Relaxed crystal structures

GaSCl (Pnnm), relaxed in r2SCAN+D4:
{"group": "Pnnm", "cell": {"a": 5.364, "b": 14.716, "c": 3.631}, "sites": [["Ga", "4g", 0.0307, 0.1888, 0], ["S", "4g", 0.2669, 0.3203, 0], ["Cl", "4g", 0.2687, 0.0726, 0]]}

ZrNCl (R-3m), relaxed in r2SCAN+D4:
{"group": "R-3m", "cell": {"a": 3.607, "c": 27.973}, "sites": [["Zr", "6c", 0, 0, 0.1199], ["N", "6c", 0, 0, 0.1973], ["Cl", "6c", 0, 0, 0.3889]]}

GaTeCl (Pca21), relaxed in r2SCAN+D4:
{"group": "Pca2_1", "cell": {"a": 7.023, "b": 7.758, "c": 6.739}, "sites": [["Ga", "4a", 0.0884, 0.1208, 0], ["Te", "4a", 0.0575, 0.1758, 0.3866], ["Cl", "4a", 0.9293, 0.3368, 0.8723]]}

GaTeCl (Pmn21), relaxed in r2SCAN+D4:
{"group": "Pmn2_1", "cell": {"a": 4.091, "b": 7.764, "c": 5.801}, "sites": [["Ga", "2a", 0, 0.8786, 0.0204], ["Te", "2a", 0, 0.174, 0.2407], ["Cl", "2a", 0, 0.6595, 0.2555]]}

SiPCl (Pnnm), relaxed in r2SCAN+D4:
{"group": "Pnnm", "cell": {"a": 5.281, "b": 14.745, "c": 3.545}, "sites": [["Si", "4g", 0.0604, 0.1944, 0], ["P", "4g", 0.3001, 0.3206, 0], ["Cl", "4g", 0.2679, 0.0764, 0]]}

GaTeCl (P1), relaxed in r2SCAN+D4:
{"group": "P1", "cell": {"a": 7.079, "b": 7.633, "c": 6.754, "alpha": 81.5, "beta": 90.52, "gamma": 81.15}, "sites": [["Ga", "1a", 0.0762, 0.1219, 0.989], ["Ga", "1a", 0.9388, 0.8717, 0.5317], ["Ga", "1a", 0.6139, 0.8847, 0.0306], ["Ga", "1a", 0.3997, 0.114, 0.4943], ["Te", "1a", 0.0389, 0.178, 0.3661], ["Te", "1a", 0.974, 0.816, 0.9285], ["Te", "1a", 0.5993, 0.8081, 0.4255], ["Te", "1a", 0.4131, 0.191, 0.8635], ["Cl", "1a", 0.8746, 0.3447, 0.8257], ["Cl", "1a", 0.1417, 0.6499, 0.4475], ["Cl", "1a", 0.4776, 0.6756, 0.9235], ["Cl", "1a", 0.5311, 0.3287, 0.3252]]}

ThNCl (P4/nmm), relaxed in r2SCAN+D4:
{"group": "P4/nmm", "origin": 2, "cell": {"a": 4.079, "c": 6.965}, "sites": [["Th", "2c", 0.25, 0.25, 0.1656], ["N", "2a", 0.75, 0.25, 0], ["Cl", "2c", 0.25, 0.25, 0.6221]]}
